Relaxed structures from a DFT study of an adlayer of Al(CH3) on Al/Co-terminated CoAl(110)

They can include metastable forms and reference structures, such as a clean host or a free molecule. Learned potentials proposed many of the starting structures, and made any amorphous part.

A slab (Al36C4Co32H12), relaxed in rev-vdW-DF2 with the first 32 atoms held:
84
Lattice="9.8332 0 0 -3.2777 9.2708 0 0 0 25" pbc="T T F"
Al 0 0 6
Co 2.458 0 6
Al 4.917 0 6
Co 7.375 0 6
Co -0.819 2.318 6
Al 1.639 2.318 6
Co 4.097 2.318 6
Al 6.555 2.318 6
Al -1.639 4.635 6
Co 0.819 4.635 6
Al 3.278 4.635 6
Co 5.736 4.635 6
Co -2.458 6.953 6
Al 0 6.953 6
Co 2.458 6.953 6
Al 4.917 6.953 6
Co 0.819 1.159 8.007
Al 3.278 1.159 8.007
Co 5.736 1.159 8.007
Al 8.194 1.159 8.007
Al 0 3.477 8.007
Co 2.458 3.477 8.007
Al 4.917 3.477 8.007
Co 7.375 3.477 8.007
Co -0.819 5.794 8.007
Al 1.639 5.794 8.007
Co 4.097 5.794 8.007
Al 6.555 5.794 8.007
Al -1.639 8.112 8.007
Co 0.819 8.112 8.007
Al 3.278 8.112 8.007
Co 5.736 8.112 8.007
Co 2.465 0.004 10.008
Al 9.822 0.008 10.014
Co -0.814 2.323 10.004
Al 1.629 2.325 10.028
Co 4.094 2.308 9.997
Al 6.561 2.326 10.018
Co 0.817 4.633 9.995
Al 3.289 4.628 10.014
Co 5.739 4.643 10.004
Al 8.191 4.631 10.005
Al 4.927 6.947 10.028
Al 0.002 6.956 10.023
Co 2.46 6.961 10.008
Co 7.373 6.95 9.995
Al 1.631 9.259 10.025
Co 4.088 9.265 9.997
Co 5.701 1.11 11.963
Co 0.765 1.152 11.995
Co 2.483 3.505 11.981
Co 7.409 3.525 11.95
Co 4.108 5.741 11.996
Co -0.827 5.783 11.97
Al 1.644 5.79 12.001
Al -1.645 8.117 12
Co 5.755 8.145 11.982
Al 3.204 1.207 12.101
Al 8.117 1.196 12.072
Al 4.977 3.416 12.073
Co 0.824 8.118 12.124
Al 3.348 8.059 12.099
Al 0.034 3.489 12.204
Al 6.556 5.83 12.203
Al 5.018 0.138 13.943
Al 3.281 4.603 13.903
Al -0.114 6.798 13.921
Al 6.523 9.266 13.903
C 9.772 0.006 15.867
C 5.144 0.318 15.897
C 3.292 4.577 15.867
C -0.236 6.637 15.877
H -0.961 5.853 16.146
H 8.793 0.363 16.227
H 5.861 1.112 16.159
H 4.133 3.963 16.229
H 4.168 0.585 16.335
H 0.712 0.672 16.282
H 2.363 4.143 16.269
H 3.414 5.588 16.287
H 0.737 6.362 16.314
H -0.555 7.579 16.349
H 6.651 8.267 16.277
H 2.198 8.655 16.377

A slab (Al37C5Co32H15), relaxed in rev-vdW-DF2 with the first 32 atoms held:
89
Lattice="9.8332 0 0 -3.2777 9.2708 0 0 0 25" pbc="T T F"
Al 0 0 6
Co 2.458 0 6
Al 4.917 0 6
Co 7.375 0 6
Co -0.819 2.318 6
Al 1.639 2.318 6
Co 4.097 2.318 6
Al 6.555 2.318 6
Al -1.639 4.635 6
Co 0.819 4.635 6
Al 3.278 4.635 6
Co 5.736 4.635 6
Co -2.458 6.953 6
Al 0 6.953 6
Co 2.458 6.953 6
Al 4.917 6.953 6
Co 0.819 1.159 8.007
Al 3.278 1.159 8.007
Co 5.736 1.159 8.007
Al 8.194 1.159 8.007
Al 0 3.477 8.007
Co 2.458 3.477 8.007
Al 4.917 3.477 8.007
Co 7.375 3.477 8.007
Co -0.819 5.794 8.007
Al 1.639 5.794 8.007
Co 4.097 5.794 8.007
Al 6.555 5.794 8.007
Al -1.639 8.112 8.007
Co 0.819 8.112 8.007
Al 3.278 8.112 8.007
Co 5.736 8.112 8.007
Al -0.001 0.015 10.017
Co 7.378 0.003 9.995
Co -0.819 2.316 10.006
Al 1.636 2.313 10.017
Co 4.098 2.314 9.995
Al 6.545 2.324 9.996
Co 0.813 4.645 10.014
Al 3.292 4.634 10.007
Co 5.742 4.63 10.002
Al -1.641 4.653 10.015
Al 0.01 6.945 10.05
Al 4.912 6.944 10.011
Co -2.444 6.953 10.012
Co 2.441 6.955 10.02
Co -0.815 9.262 10.02
Al 1.643 9.253 10.012
Co 5.723 1.136 11.94
Co 4.097 5.758 11.946
Al 3.292 1.158 12.009
Al -0.007 3.473 12.003
Co 2.466 3.457 11.966
Co 7.358 3.518 11.951
Al -1.638 8.114 12.016
Co 5.755 8.157 11.963
Co 0.81 1.163 12.121
Al 8.122 1.211 12.079
Al 1.689 5.734 12.103
Co -0.828 5.786 12.137
Al 6.497 5.851 12.078
Co 0.857 8.1 12.142
Al 3.36 8.075 12.065
Al 4.914 3.447 12.188
Al 5.119 0.177 13.926
Al 1.751 2.467 13.923
Al 8.041 4.442 13.93
Al 6.43 9.146 13.934
Al -0.013 6.966 14.01
C 5.456 0.413 15.851
C 1.879 2.622 15.882
C 7.798 4.137 15.859
C 6.275 9.008 15.891
H 6.305 1.102 15.98
H 7.387 3.128 16.019
C -0.098 7.019 15.982
H 2.639 3.371 16.157
H 5.574 8.202 16.161
H 9.18 0.676 16.333
H 0.917 2.937 16.319
H 7.069 4.857 16.269
H 4.592 0.853 16.375
H 2.15 1.665 16.357
H -1.109 4.234 16.444
H 0.676 6.358 16.41
H -1.071 6.669 16.357
H 0.078 8.029 16.378
H 2.429 8.736 16.351
H -2.587 8.786 16.363

A slab (Al37C5Co32H15), relaxed in rev-vdW-DF2 with the first 32 atoms held:
89
Lattice="9.8332 0 0 -3.2777 9.2708 0 0 0 25" pbc="T T F"
Al 0 0 6
Co 2.458 0 6
Al 4.917 0 6
Co 7.375 0 6
Co -0.819 2.318 6
Al 1.639 2.318 6
Co 4.097 2.318 6
Al 6.555 2.318 6
Al -1.639 4.635 6
Co 0.819 4.635 6
Al 3.278 4.635 6
Co 5.736 4.635 6
Co -2.458 6.953 6
Al 0 6.953 6
Co 2.458 6.953 6
Al 4.917 6.953 6
Co 0.819 1.159 8.007
Al 3.278 1.159 8.007
Co 5.736 1.159 8.007
Al 8.194 1.159 8.007
Al 0 3.477 8.007
Co 2.458 3.477 8.007
Al 4.917 3.477 8.007
Co 7.375 3.477 8.007
Co -0.819 5.794 8.007
Al 1.639 5.794 8.007
Co 4.097 5.794 8.007
Al 6.555 5.794 8.007
Al -1.639 8.112 8.007
Co 0.819 8.112 8.007
Al 3.278 8.112 8.007
Co 5.736 8.112 8.007
Al 4.907 0.005 9.998
Al 1.654 2.316 10.005
Co 4.103 2.312 10
Al 6.552 2.335 10.015
Co 9.005 2.325 10.01
Al -1.629 4.628 10.049
Co 0.804 4.641 10.017
Al 3.273 4.628 10.011
Co 5.751 4.638 10.013
Al 0.004 6.936 10.013
Co 7.378 6.942 10.022
Co 2.461 6.956 9.998
Al 4.915 6.968 10.019
Co -0.818 9.267 9.994
Co 4.097 9.269 10.008
Al 6.551 9.264 10.016
Co 2.461 3.443 11.945
Co 0.804 8.089 11.943
Co 0.824 1.137 11.964
Co 5.717 1.202 11.954
Al 8.181 1.158 12.008
Co 4.118 5.84 11.964
Al 6.565 5.79 12.034
Al -1.631 8.114 12.002
Al 0.058 3.412 12.071
Al 4.857 3.537 12.066
Co 7.369 3.468 12.135
Co -0.781 5.781 12.142
Al 1.719 5.762 12.08
Co 5.725 8.115 12.123
Al 3.205 8.164 12.086
Al 3.273 1.13 12.186
Al 0.099 0.161 13.923
Al 6.366 2.156 13.931
Al 4.804 6.82 13.935
Al 0.154 7.157 13.927
Al -1.553 4.574 14.009
C 0.186 0.364 15.88
C 6.031 1.946 15.86
C 4.691 6.641 15.893
C 0.357 7.474 15.86
H 5.137 1.317 15.997
C -1.349 4.42 15.967
H 0.621 8.529 16.03
H 0.59 1.355 16.139
H 4.265 5.662 16.162
H 8.388 3.375 16.298
H -0.363 4.787 16.287
H 1.177 6.857 16.264
H 4.034 7.421 16.315
H -2.426 8.877 16.326
H 9.034 0.254 16.358
H 6.869 1.456 16.38
H 5.85 2.912 16.358
H 5.671 6.739 16.385
H -0.546 7.245 16.445
H 7.72 5.007 16.504

A slab (Al37C5Co32H15), relaxed in rev-vdW-DF2 with the first 32 atoms held:
89
Lattice="9.8332 0 0 -3.2777 9.2708 0 0 0 25" pbc="T T F"
Al 0 0 6
Co 2.458 0 6
Al 4.917 0 6
Co 7.375 0 6
Co -0.819 2.318 6
Al 1.639 2.318 6
Co 4.097 2.318 6
Al 6.555 2.318 6
Al -1.639 4.635 6
Co 0.819 4.635 6
Al 3.278 4.635 6
Co 5.736 4.635 6
Co -2.458 6.953 6
Al 0 6.953 6
Co 2.458 6.953 6
Al 4.917 6.953 6
Co 0.819 1.159 8.007
Al 3.278 1.159 8.007
Co 5.736 1.159 8.007
Al 8.194 1.159 8.007
Al 0 3.477 8.007
Co 2.458 3.477 8.007
Al 4.917 3.477 8.007
Co 7.375 3.477 8.007
Co -0.819 5.794 8.007
Al 1.639 5.794 8.007
Co 4.097 5.794 8.007
Al 6.555 5.794 8.007
Al -1.639 8.112 8.007
Co 0.819 8.112 8.007
Al 3.278 8.112 8.007
Co 5.736 8.112 8.007
Co 2.447 -0.001 10.022
Al 9.823 0.006 10.049
Co -0.809 2.305 10.018
Al 1.621 2.316 10.013
Co 4.094 2.318 9.994
Al 6.549 2.332 10.005
Co 0.822 4.639 9.998
Al 3.286 4.628 9.998
Co 5.729 4.639 10
Al 8.189 4.628 10.011
Co -2.461 6.968 10.012
Al 0.015 6.957 10.019
Co 2.456 6.952 10.008
Al 4.934 6.956 10.015
Al 1.634 9.265 10.016
Co 4.107 9.265 10.01
Co 2.442 3.454 11.943
Co 7.343 3.467 11.945
Al 3.278 1.167 12.003
Co 5.714 1.156 11.964
Co -0.783 5.829 11.964
Co 4.144 5.79 11.954
Al -1.646 8.12 12.033
Al 3.281 8.099 12.008
Co 0.794 1.19 12.142
Al 8.114 1.192 12.072
Al -0.057 3.542 12.08
Al 1.712 5.743 12.087
Al 6.632 5.758 12.066
Co 0.826 8.103 12.123
Co 5.73 8.103 12.135
Al 4.891 3.463 12.186
Al 5.037 0.146 13.923
Al 1.779 2.531 13.927
Al 4.827 6.72 13.931
Al -0.089 6.803 13.935
Al 9.749 0.059 14.009
C 5.201 0.297 15.88
C 2.008 2.83 15.86
C 4.742 6.332 15.859
C -0.221 6.638 15.893
C 9.543 0.193 15.969
H 2.911 3.437 16.031
H 4.443 5.281 15.996
H 6.007 1.002 16.137
H -1.005 5.913 16.162
H 4.269 0.68 16.326
H -0.27 1.244 16.293
H 1.149 3.393 16.263
H 0.731 6.274 16.316
H 5.314 9.024 16.302
H 2.098 1.903 16.445
H 5.713 6.48 16.357
H 4.002 6.961 16.381
H -0.451 7.596 16.384
H 2.141 8.601 16.359
H -2.758 8.936 16.499

A slab (Al37C5Co32H15), relaxed in rev-vdW-DF2 with the first 32 atoms held:
89
Lattice="9.8332 0 0 -3.2777 9.2708 0 0 0 25" pbc="T T F"
Al 0 0 6
Co 2.458 0 6
Al 4.917 0 6
Co 7.375 0 6
Co -0.819 2.318 6
Al 1.639 2.318 6
Co 4.097 2.318 6
Al 6.555 2.318 6
Al -1.639 4.635 6
Co 0.819 4.635 6
Al 3.278 4.635 6
Co 5.736 4.635 6
Co -2.458 6.953 6
Al 0 6.953 6
Co 2.458 6.953 6
Al 4.917 6.953 6
Co 0.819 1.159 8.007
Al 3.278 1.159 8.007
Co 5.736 1.159 8.007
Al 8.194 1.159 8.007
Al 0 3.477 8.007
Co 2.458 3.477 8.007
Al 4.917 3.477 8.007
Co 7.375 3.477 8.007
Co -0.819 5.794 8.007
Al 1.639 5.794 8.007
Co 4.097 5.794 8.007
Al 6.555 5.794 8.007
Al -1.639 8.112 8.007
Co 0.819 8.112 8.007
Al 3.278 8.112 8.007
Co 5.736 8.112 8.007
Al -0.004 0.017 10.013
Co 2.455 0.011 10.022
Co -0.804 2.312 10.018
Al 1.629 2.325 10.049
Co 4.082 2.315 10.013
Al 6.56 2.325 10.011
Co 0.828 4.628 10.01
Al 3.281 4.618 10.015
Co 5.73 4.641 10.001
Al 8.179 4.637 10.005
Al 4.927 6.948 9.998
Co -2.459 6.957 9.994
Al 0.004 6.96 10.016
Co 2.458 6.956 10.008
Al 1.64 9.256 10.019
Co 4.095 9.268 9.998
Co 7.373 3.51 11.945
Co 5.752 8.135 11.943
Co 5.715 1.114 11.964
Al 3.268 1.163 12.033
Co -0.825 5.816 11.963
Al 1.651 5.795 12.006
Co 4.116 5.752 11.953
Al -1.647 8.11 12.003
Co 0.781 1.172 12.142
Al 8.114 1.192 12.08
Al 4.976 3.417 12.068
Al -0.058 3.541 12.072
Co 2.465 3.486 12.135
Co 0.83 8.108 12.123
Al 3.35 8.06 12.086
Al 6.56 5.823 12.186
Al 5.029 0.134 13.935
Al 3.463 4.803 13.931
Al -0.098 6.79 13.923
Al 6.402 9.068 13.927
Al 1.556 2.378 14.009
C 5.143 0.311 15.893
C 3.777 5.035 15.861
C -0.189 6.578 15.879
C 6.198 8.753 15.86
C 1.361 2.522 15.969
H 4.647 5.695 16.003
H 5.933 7.698 16.032
H -0.526 5.56 16.131
H 5.568 1.291 16.162
H 8.655 0.1 16.263
H 0.372 2.163 16.291
H 1.471 3.562 16.308
H -0.913 7.285 16.316
H 2.525 8.804 16.314
H 4.164 0.211 16.386
H 3.985 4.08 16.368
H 2.916 5.5 16.368
H 0.78 6.756 16.37
H -2.732 8.981 16.445
H 2.121 1.922 16.497

A slab (Al38C6Co32H18), relaxed in rev-vdW-DF2 with the first 32 atoms held:
94
Lattice="9.8332 0 0 -3.2777 9.2708 0 0 0 25" pbc="T T F"
Al 0 0 6
Co 2.458 0 6
Al 4.917 0 6
Co 7.375 0 6
Co -0.819 2.318 6
Al 1.639 2.318 6
Co 4.097 2.318 6
Al 6.555 2.318 6
Al -1.639 4.635 6
Co 0.819 4.635 6
Al 3.278 4.635 6
Co 5.736 4.635 6
Co -2.458 6.953 6
Al 0 6.953 6
Co 2.458 6.953 6
Al 4.917 6.953 6
Co 0.819 1.159 8.007
Al 3.278 1.159 8.007
Co 5.736 1.159 8.007
Al 8.194 1.159 8.007
Al 0 3.477 8.007
Co 2.458 3.477 8.007
Al 4.917 3.477 8.007
Co 7.375 3.477 8.007
Co -0.819 5.794 8.007
Al 1.639 5.794 8.007
Co 4.097 5.794 8.007
Al 6.555 5.794 8.007
Al -1.639 8.112 8.007
Co 0.819 8.112 8.007
Al 3.278 8.112 8.007
Co 5.736 8.112 8.007
Co 7.387 -0.001 10.012
Al 9.825 0.006 10.045
Co -0.815 2.306 10.011
Al 1.634 2.309 10.006
Co 4.098 2.32 9.995
Al 6.546 2.325 9.99
Al -1.632 4.645 10.006
Co 0.817 4.65 10.017
Al 3.286 4.63 9.992
Co 5.734 4.633 9.995
Al 0.009 6.947 10.049
Co -2.451 6.963 10.031
Co 2.444 6.95 10.017
Al 4.923 6.961 10.006
Co -0.827 9.26 10.031
Al 1.632 9.261 10.006
Co 5.716 1.154 11.942
Co 2.465 3.457 11.944
Co 7.373 3.497 11.942
Co 4.118 5.794 11.944
Al 3.291 1.168 11.999
Al 0.006 3.474 11.996
Al 6.551 5.778 11.999
Al -1.648 8.118 12.035
Al 3.282 8.107 11.996
Co 0.811 1.169 12.137
Al 8.118 1.212 12.078
Al 1.709 5.745 12.116
Co -0.811 5.786 12.138
Co 0.83 8.107 12.138
Co 5.724 8.116 12.137
Al 4.918 3.475 12.181
Al 5.09 0.189 13.918
Al 1.806 2.508 13.918
Al 8.075 4.408 13.918
Al 4.793 6.73 13.918
Al 9.755 0.054 14.011
Al -0.041 6.981 14.011
C 5.388 0.443 15.85
C 7.938 4.036 15.849
C 2.101 2.758 15.851
C 4.66 6.365 15.851
C 9.551 0.196 15.972
H 6.276 1.078 15.996
H 7.675 2.976 15.991
H 3.034 3.324 16.003
H 4.434 5.297 15.999
C -0.219 7.103 15.978
H 4.534 0.96 16.319
H -0.222 1.242 16.305
H 1.283 3.342 16.304
H 7.139 4.638 16.312
H -1.181 6.698 16.324
H 3.84 6.944 16.308
H -0.137 8.141 16.331
H 5.305 9.061 16.302
H 2.175 1.812 16.409
H -0.966 4.239 16.402
H 5.579 6.606 16.406
H 2.266 8.771 16.396
H 0.578 6.524 16.476
H -2.77 8.906 16.499

A slab (Al38C6Co32H18), relaxed in rev-vdW-DF2 with the first 32 atoms held:
94
Lattice="9.8332 0 0 -3.2777 9.2708 0 0 0 25" pbc="T T F"
Al 0 0 6
Co 2.458 0 6
Al 4.917 0 6
Co 7.375 0 6
Co -0.819 2.318 6
Al 1.639 2.318 6
Co 4.097 2.318 6
Al 6.555 2.318 6
Al -1.639 4.635 6
Co 0.819 4.635 6
Al 3.278 4.635 6
Co 5.736 4.635 6
Co -2.458 6.953 6
Al 0 6.953 6
Co 2.458 6.953 6
Al 4.917 6.953 6
Co 0.819 1.159 8.007
Al 3.278 1.159 8.007
Co 5.736 1.159 8.007
Al 8.194 1.159 8.007
Al 0 3.477 8.007
Co 2.458 3.477 8.007
Al 4.917 3.477 8.007
Co 7.375 3.477 8.007
Co -0.819 5.794 8.007
Al 1.639 5.794 8.007
Co 4.097 5.794 8.007
Al 6.555 5.794 8.007
Al -1.639 8.112 8.007
Co 0.819 8.112 8.007
Al 3.278 8.112 8.007
Co 5.736 8.112 8.007
Al 0 0 10.038
Co 2.447 0 10.013
Co -0.819 2.318 10.028
Al 1.64 2.3 10.007
Co 4.097 2.318 9.995
Al 6.555 2.336 10.007
Al -1.638 4.636 10.038
Co 0.809 4.638 10.014
Al 3.277 4.637 9.993
Co 5.747 4.635 10.013
Al 0 6.935 10.009
Co -2.458 6.953 10.033
Co 2.458 6.953 9.999
Al 4.916 6.971 10.009
Al 1.639 9.27 9.993
Co 4.107 9.268 10.014
Co 5.75 1.203 11.941
Co 2.445 3.433 11.941
Co 4.114 5.839 11.941
Co 0.803 8.067 11.941
Al 8.18 1.16 12.013
Al 0.015 3.476 12.013
Al 6.553 5.787 12.024
Al -1.637 8.119 12.024
Al 3.355 1.109 12.068
Co 0.838 1.164 12.134
Al 4.84 3.526 12.068
Co 7.357 3.472 12.134
Al 1.714 5.748 12.084
Co -0.799 5.798 12.137
Co 5.715 8.108 12.137
Al 3.203 8.159 12.084
Al 6.365 2.149 13.928
Al 1.831 2.486 13.927
Al 4.77 6.753 13.928
Al 0.146 7.154 13.928
Al 9.787 0.035 14.001
Al -1.591 4.599 14.001
C 6.044 1.928 15.859
C 2.16 2.705 15.857
C 4.586 6.418 15.862
C 0.33 7.49 15.862
C 9.654 0.154 15.97
H 5.191 1.247 16.005
H 3.016 3.382 16
C -1.449 4.481 15.97
H 4.208 5.396 16.021
H 0.693 8.518 16.02
H -0.141 1.198 16.314
H 8.338 3.437 16.315
H -0.514 4.923 16.341
H 1.072 6.806 16.309
H 3.859 7.114 16.313
H 5.447 8.973 16.348
H 6.913 1.49 16.375
H 2.394 1.75 16.353
H 5.809 2.881 16.357
H 1.295 3.145 16.378
H 5.531 6.526 16.416
H -0.61 7.365 16.419
H -2.615 8.896 16.449
H 7.55 5.018 16.453

A slab (Al38C6Co32H18), relaxed in rev-vdW-DF2 with the first 32 atoms held:
94
Lattice="9.8332 0 0 -3.2777 9.2708 0 0 0 25" pbc="T T F"
Al 0 0 6
Co 2.458 0 6
Al 4.917 0 6
Co 7.375 0 6
Co -0.819 2.318 6
Al 1.639 2.318 6
Co 4.097 2.318 6
Al 6.555 2.318 6
Al -1.639 4.635 6
Co 0.819 4.635 6
Al 3.278 4.635 6
Co 5.736 4.635 6
Co -2.458 6.953 6
Al 0 6.953 6
Co 2.458 6.953 6
Al 4.917 6.953 6
Co 0.819 1.159 8.007
Al 3.278 1.159 8.007
Co 5.736 1.159 8.007
Al 8.194 1.159 8.007
Al 0 3.477 8.007
Co 2.458 3.477 8.007
Al 4.917 3.477 8.007
Co 7.375 3.477 8.007
Co -0.819 5.794 8.007
Al 1.639 5.794 8.007
Co 4.097 5.794 8.007
Al 6.555 5.794 8.007
Al -1.639 8.112 8.007
Co 0.819 8.112 8.007
Al 3.278 8.112 8.007
Co 5.736 8.112 8.007
Al 0 -0.001 9.993
Al 4.917 0 10.038
Co 7.363 0 10.016
Co -0.819 2.318 9.997
Al 1.638 2.336 10.007
Co 4.099 2.32 10.031
Al 6.556 2.3 10.009
Al -1.639 4.635 9.993
Co 0.829 4.633 10.012
Al 3.278 4.636 10.038
Co 5.724 4.635 10.016
Al 4.917 6.935 10.009
Co -2.458 6.954 9.997
Al -0.001 6.971 10.007
Co 2.46 6.955 10.031
Co -0.809 9.268 10.012
Co 0.835 1.202 11.94
Co 7.36 3.432 11.941
Co -0.804 5.838 11.94
Co 5.721 8.067 11.941
Al 3.268 1.158 12.005
Al 4.923 3.482 12.034
Al 1.629 5.793 12.005
Al 3.284 8.117 12.034
Al 8.271 1.109 12.071
Co 5.755 1.165 12.136
Al -0.075 3.523 12.081
Co 2.438 3.473 12.136
Al 6.633 5.745 12.07
Co 4.116 5.8 12.136
Co 0.799 8.109 12.136
Al -1.714 8.159 12.081
Al 1.488 2.119 13.927
Al 6.744 2.49 13.928
Al -0.15 6.755 13.927
Al 5.105 7.125 13.928
Al 4.871 0.034 14.001
Al 3.233 4.669 14.001
C 1.273 1.803 15.86
C 7.052 2.739 15.858
C -0.364 6.438 15.86
C 5.413 7.375 15.858
C 4.74 0.12 15.973
H 0.886 0.784 16.019
H 7.867 3.467 15.999
C 3.102 4.755 15.973
H -0.751 5.418 16.019
H 6.228 8.103 15.999
H 4.876 1.144 16.349
H 0.54 2.504 16.293
H 2.128 4.388 16.328
H 3.238 5.778 16.35
H -1.096 7.139 16.294
H 0.488 9.024 16.328
H 7.341 1.802 16.36
H 2.21 1.908 16.427
H 6.164 3.134 16.377
H 3.879 4.127 16.442
H 5.702 6.438 16.36
H 0.573 6.542 16.426
H 4.525 7.769 16.377
H 2.24 8.765 16.443

A slab (Al38C6Co32H18), relaxed in rev-vdW-DF2 with the first 32 atoms held:
94
Lattice="9.8332 0 0 -3.2777 9.2708 0 0 0 25" pbc="T T F"
Al 0 0 6
Co 2.458 0 6
Al 4.917 0 6
Co 7.375 0 6
Co -0.819 2.318 6
Al 1.639 2.318 6
Co 4.097 2.318 6
Al 6.555 2.318 6
Al -1.639 4.635 6
Co 0.819 4.635 6
Al 3.278 4.635 6
Co 5.736 4.635 6
Co -2.458 6.953 6
Al 0 6.953 6
Co 2.458 6.953 6
Al 4.917 6.953 6
Co 0.819 1.159 8.007
Al 3.278 1.159 8.007
Co 5.736 1.159 8.007
Al 8.194 1.159 8.007
Al 0 3.477 8.007
Co 2.458 3.477 8.007
Al 4.917 3.477 8.007
Co 7.375 3.477 8.007
Co -0.819 5.794 8.007
Al 1.639 5.794 8.007
Co 4.097 5.794 8.007
Al 6.555 5.794 8.007
Al -1.639 8.112 8.007
Co 0.819 8.112 8.007
Al 3.278 8.112 8.007
Co 5.736 8.112 8.007
Al 0.007 0.008 10.007
Co 2.464 0.008 10.031
Co -0.805 2.32 10.014
Al 1.63 2.324 10.047
Co 4.091 2.309 10.031
Al 6.549 2.309 10.007
Co 0.821 4.62 10.012
Al 3.273 4.626 10.005
Co 5.737 4.637 9.997
Al 8.184 4.641 9.991
Al 4.927 6.947 9.991
Al 0.005 6.962 10.005
Co 2.457 6.968 10.011
Co 7.374 6.952 9.997
Al 1.647 9.265 10.047
Co 4.083 9.268 10.014
Co 7.356 3.474 11.944
Co -0.825 5.811 11.939
Co 4.103 5.777 11.939
Co 5.755 8.114 11.944
Al 3.278 1.159 12.021
Al 8.194 1.159 11.988
Al 4.925 3.492 12.012
Al 1.639 5.794 11.977
Al -1.647 8.097 12.013
Co 0.809 1.163 12.14
Co 5.747 1.155 12.14
Al -0.07 3.526 12.108
Co 2.451 3.489 12.138
Co 0.827 8.1 12.138
Al 3.348 8.062 12.108
Al 6.556 5.794 12.183
Al 6.725 2.51 13.918
Al 3.39 4.878 13.915
Al -0.111 6.709 13.915
Al 6.386 9.079 13.919
Al 4.892 0.013 14.012
Al 1.664 2.305 14.013
C 3.511 5.297 15.838
C -0.227 6.288 15.838
C 6.989 2.774 15.854
H -0.414 5.207 15.947
H 3.7 6.378 15.948
C 6.123 8.815 15.855
C 4.792 0.066 15.986
C 1.767 2.25 15.986
H 7.804 3.497 16.016
H 5.3 8.101 16.018
H 6.085 3.186 16.332
H 4.357 4.771 16.31
H -1.072 6.812 16.314
H -2.809 8.391 16.328
H 9.162 0.478 16.385
H 4.874 1.091 16.375
H 1.687 1.225 16.373
H 7.241 1.841 16.382
H 2.708 2.68 16.358
H 0.94 2.834 16.427
H 2.603 5.046 16.404
H 0.683 6.539 16.401
H 2.34 8.75 16.424
H 0.573 8.908 16.359

A slab (Al39C7Co32H21), relaxed in rev-vdW-DF2 with the first 32 atoms held:
99
Lattice="9.8332 0 0 -3.2777 9.2708 0 0 0 25" pbc="T T F"
Al 0 0 6
Co 2.458 0 6
Al 4.917 0 6
Co 7.375 0 6
Co -0.819 2.318 6
Al 1.639 2.318 6
Co 4.097 2.318 6
Al 6.555 2.318 6
Al -1.639 4.635 6
Co 0.819 4.635 6
Al 3.278 4.635 6
Co 5.736 4.635 6
Co -2.458 6.953 6
Al 0 6.953 6
Co 2.458 6.953 6
Al 4.917 6.953 6
Co 0.819 1.159 8.007
Al 3.278 1.159 8.007
Co 5.736 1.159 8.007
Al 8.194 1.159 8.007
Al 0 3.477 8.007
Co 2.458 3.477 8.007
Al 4.917 3.477 8.007
Co 7.375 3.477 8.007
Co -0.819 5.794 8.007
Al 1.639 5.794 8.007
Co 4.097 5.794 8.007
Al 6.555 5.794 8.007
Al -1.639 8.112 8.007
Co 0.819 8.112 8.007
Al 3.278 8.112 8.007
Co 5.736 8.112 8.007
Co 2.476 -0.001 10.011
Al 4.909 0.005 10.023
Co 7.372 0.002 10.021
Al 1.642 2.316 9.987
Co 4.104 2.302 10.011
Al 6.554 2.319 10.017
Co 9 2.325 10.01
Al -1.63 4.629 10.026
Co 0.809 4.646 10.011
Al 3.283 4.646 9.998
Co 5.746 4.642 10.025
Co 7.372 6.942 10.024
Al -0.002 6.954 10.017
Co 2.455 6.955 10.021
Al 4.919 6.951 10.028
Al 6.547 9.262 9.997
Co 0.798 1.134 11.937
Co 2.475 3.505 11.939
Al 8.183 1.172 12.016
Al 0.08 3.42 12.038
Al 4.891 3.482 11.969
Al 1.623 5.8 12.018
Al 6.569 5.785 12.03
Al -1.654 8.135 11.967
Al 3.299 8.097 11.972
Al 3.213 1.204 12.125
Co 5.719 1.156 12.096
Co 7.384 3.476 12.109
Co -0.816 5.785 12.108
Co 4.094 5.79 12.129
Co 0.815 8.128 12.095
Co 5.74 8.118 12.128
Al 0.104 0.227 13.916
Al 3.106 4.462 13.918
Al 6.389 2.422 13.966
Al -1.485 4.527 13.986
Al 4.966 6.92 14.002
Al -0.161 7.077 13.964
Al 1.824 9.137 13.966
C 0.08 0.698 15.833
C 2.684 4.325 15.841
C 2.396 8.719 15.824
C 5.888 2.675 15.872
C -1.108 4.265 15.914
C 5.266 6.707 15.947
C -0.589 7.468 15.865
H 0.629 1.641 15.979
H 2.031 3.455 16.011
H 2.37 7.635 16.014
H 3.423 9.066 16.014
H 4.883 2.273 16.073
H 5.888 3.74 16.146
H 6.108 6.009 16.098
H -1.61 7.141 16.113
H -0.518 8.546 16.074
H 8.881 0.853 16.192
H 8.67 3.201 16.184
H -0.098 4.619 16.162
H 2.143 5.221 16.191
H 5.529 7.65 16.445
H 3.573 4.212 16.477
H 4.396 6.285 16.467
H -2.738 9.207 16.478
H 6.586 2.163 16.552
H 8.02 4.805 16.563
H 0.095 6.954 16.556
H 1.748 9.195 16.575
